Relaxed structures from a DFT study of a free-standing 1.82 nm thick (100) film of Ta (Im-3m); 11 atomic layers

They can include metastable forms, forms that only their symmetry keeps from distorting, and reference structures, such as a clean host or a free molecule. Many lattices were held, and may come from another functional.

A film (11 Ta atoms), relaxed in PBEsol:
11
Lattice="3.3087 0 0 0 3.3087 0 0 0 31.5" pbc="T T F"
Ta 0 0 7.801
Ta 1.654 1.654 9.209
Ta 0 0 10.835
Ta 1.654 1.654 12.511
Ta 0 0 14.102
Ta 1.654 1.654 15.75
Ta 0 0 17.398
Ta 1.654 1.654 18.989
Ta 0 0 20.665
Ta 1.654 1.654 22.291
Ta 0 0 23.699

A film (11 Ta atoms), relaxed in r2SCAN:
11
Lattice="3.3087 0 0 0 3.3087 0 0 0 31.5" pbc="T T F"
Ta 0 0 7.677
Ta 1.654 1.654 9.109
Ta 0 0 10.757
Ta 1.654 1.654 12.457
Ta 0 0 14.082
Ta 1.654 1.654 15.75
Ta 0 0 17.418
Ta 1.654 1.654 19.043
Ta 0 0 20.743
Ta 1.654 1.654 22.391
Ta 0 0 23.823
